Relaxed crystal structures

NaLiMn2Fe4(PO4)6 (P1), relaxed in r2SCAN+U:
{"group": "P1", "cell": {"a": 6.396, "b": 8.613, "c": 8.678, "alpha": 92.13, "beta": 106.97, "gamma": 106.03}, "sites": [["Na", "1a", -0.004, 0.0008, -0.0014], ["Li", "1a", 0.9372, 0.534, 0.4626], ["Mn", "1a", 0.2482, 0.7698, 0.2223], ["Mn", "1a", 0.7469, 0.2318, 0.7715], ["Fe", "1a", 0.1384, 0.8827, 0.5698], ["Fe", "1a", 0.3639, 0.4343, 0.1227], ["Fe", "1a", 0.628, 0.5678, 0.87], ["Fe", "1a", 0.8673, 0.1278, 0.4309], ["P", "1a", 0.121, 0.6332, 0.8432], ["P", "1a", 0.2471, 0.2156, 0.7848], ["P", "1a", 0.3665, 0.1506, 0.3638], ["P", "1a", 0.6324, 0.8528, 0.6319], ["P", "1a", 0.7504, 0.7851, 0.2141], ["P", "1a", 0.8709, 0.3679, 0.1485], ["O", "1a", 0.0299, 0.2412, 0.6637], ["O", "1a", 0.1008, 0.6772, 0.6683], ["O", "1a", 0.1007, 0.5, 0.1616], ["O", "1a", 0.1634, 0.7771, 0.9636], ["O", "1a", 0.1848, 0.1022, 0.4552], ["O", "1a", 0.232, 0.2448, 0.9562], ["O", "1a", 0.253, 0.0399, 0.76], ["O", "1a", 0.3037, 0.0194, 0.2239], ["O", "1a", 0.3171, 0.5529, 0.8982], ["O", "1a", 0.3952, 0.8382, 0.506], ["O", "1a", 0.3762, 0.318, 0.3074], ["O", "1a", 0.4665, 0.3317, 0.7638], ["O", "1a", 0.5279, 0.6702, 0.2327], ["O", "1a", 0.6035, 0.1658, 0.4894], ["O", "1a", 0.6239, 0.6851, 0.6874], ["O", "1a", 0.6764, 0.4498, 0.094], ["O", "1a", 0.691, 0.982, 0.7727], ["O", "1a", 0.7548, 0.9624, 0.2424], ["O", "1a", 0.767, 0.7562, 0.0433], ["O", "1a", 0.8164, 0.9023, 0.543], ["O", "1a", 0.8293, 0.2228, 0.0307], ["O", "1a", 0.887, 0.3291, 0.3245], ["O", "1a", 0.8919, 0.5007, 0.8303], ["O", "1a", 0.9601, 0.7484, 0.3377]]}

NaLi2MnO4 (Pmn21), relaxed in r2SCAN+U:
{"group": "Pmn2_1", "cell": {"a": 7.007, "b": 5.168, "c": 4.995}, "sites": [["Na", "2a", 0, 0.2095, 0], ["Li", "4b", 0.2486, 0.3186, 0.4842], ["Mn", "2a", 0, 0.8097, 0.4729], ["O", "2a", 0, 0.1339, 0.5327], ["O", "2a", 0, 0.7673, 0.136], ["O", "4b", 0.1981, 0.6716, 0.601]]}

LiMn3O(PO4)3 (P21/m), relaxed in r2SCAN+U:
{"group": "P2_1/m", "cell": {"a": 7.334, "b": 6.13, "c": 10.426, "beta": 99.95}, "sites": [["Li", "2e", 0.3626, 0.25, 0.8645], ["Mn", "2a", 0, 0, 0], ["Mn", "2e", 0.3676, 0.25, 0.1951], ["Mn", "2e", 0.7582, 0.25, 0.4494], ["P", "2e", 0.2119, 0.25, 0.4711], ["P", "2e", 0.6926, 0.25, 0.1198], ["P", "2e", 0.7238, 0.25, 0.7693], ["O", "2e", 0.0126, 0.25, 0.404], ["O", "2e", 0.129, 0.25, 0.0952], ["O", "2e", 0.3411, 0.25, 0.3673], ["O", "2e", 0.4908, 0.25, 0.0437], ["O", "2e", 0.643, 0.25, 0.2588], ["O", "2e", 0.7586, 0.25, 0.6318], ["O", "2e", 0.9085, 0.25, 0.8643], ["O", "4f", 0.2059, 0.5412, 0.9047], ["O", "4f", 0.2658, 0.0536, 0.5619], ["O", "4f", 0.3943, 0.5564, 0.1964]]}
